Relaxed crystal structures

Hg2CdI4 (I-42m), relaxed in r2SCAN+rVV10:
{"group": "I-42m", "cell": {"a": 7.84, "c": 10.219}, "sites": [["Cd", "2a", 0, 0, 0], ["Hg", "4e", 0, 0, 0.3722], ["I", "8i", 0.1933, 0.1933, 0.176]]}

Ag2CdAt4 (I-42m), relaxed in r2SCAN+rVV10:
{"group": "I-42m", "cell": {"a": 6.544, "c": 12.859}, "sites": [["Cd", "2a", 0, 0, 0], ["Ag", "4d", 0, 0.5, 0.25], ["At", "8i", 0.2701, 0.2701, 0.1148]]}

CdAt2 (P42/nmc), relaxed in r2SCAN+rVV10:
{"group": "P4_2/nmc", "origin": 1, "cell": {"a": 4.477, "c": 13.025}, "sites": [["Cd", "2a", 0, 0, 0], ["At", "4d", 0, 0.5, 0.1407]]}

Cd4AsPI2 (I-42m), relaxed in r2SCAN+rVV10:
{"group": "I-42m", "cell": {"a": 6.341, "c": 12.806}, "sites": [["P", "2a", 0, 0, 0], ["As", "2b", 0, 0, 0.5], ["I", "4d", 0, 0.5, 0.25], ["Cd", "8i", 0.245, 0.245, 0.0906]]}

Cd4AsPBr2 (I-42m), relaxed in r2SCAN+rVV10:
{"group": "I-42m", "cell": {"a": 6.35, "c": 11.703}, "sites": [["P", "2a", 0, 0, 0], ["As", "2b", 0, 0, 0.5], ["Br", "4d", 0, 0.5, 0.25], ["Cd", "8i", 0.2451, 0.2451, 0.0971]]}

Cd4As2IBr (I-42m), relaxed in r2SCAN+rVV10:
{"group": "I-42m", "cell": {"a": 6.423, "c": 12.288}, "sites": [["I", "2a", 0, 0, 0], ["Br", "2b", 0, 0, 0.5], ["As", "4d", 0, 0.5, 0.25], ["Cd", "8i", 0.2604, 0.2604, 0.1539]]}

Cd4P2IBr (I-42m), relaxed in r2SCAN+rVV10:
{"group": "I-42m", "cell": {"a": 6.242, "c": 12.337}, "sites": [["I", "2a", 0, 0, 0], ["Br", "2b", 0, 0, 0.5], ["P", "4d", 0, 0.5, 0.25], ["Cd", "8i", 0.26, 0.26, 0.1585]]}

Cd4As2IF (I-42m), relaxed in r2SCAN+rVV10:
{"group": "I-42m", "cell": {"a": 6.469, "c": 10.268}, "sites": [["I", "2a", 0, 0, 0], ["F", "2b", 0, 0, 0.5], ["As", "4d", 0, 0.5, 0.25], ["Cd", "8i", 0.2923, 0.2923, 0.1407]]}

Cd4AsSe2I (I-42m), relaxed in r2SCAN+rVV10:
{"group": "I-42m", "cell": {"a": 6.235, "c": 12.572}, "sites": [["As", "2a", 0, 0, 0], ["I", "2b", 0, 0, 0.5], ["Se", "4d", 0, 0.5, 0.25], ["Cd", "8i", 0.218, 0.218, 0.133]]}

HgCdZn2Te4 (I-42m), relaxed in r2SCAN+rVV10:
{"group": "I-42m", "cell": {"a": 6.271, "c": 12.708}, "sites": [["Cd", "2a", 0, 0, 0], ["Hg", "2b", 0, 0, 0.5], ["Zn", "4d", 0, 0.5, 0.25], ["Te", "8i", 0.2494, 0.2494, 0.1356]]}
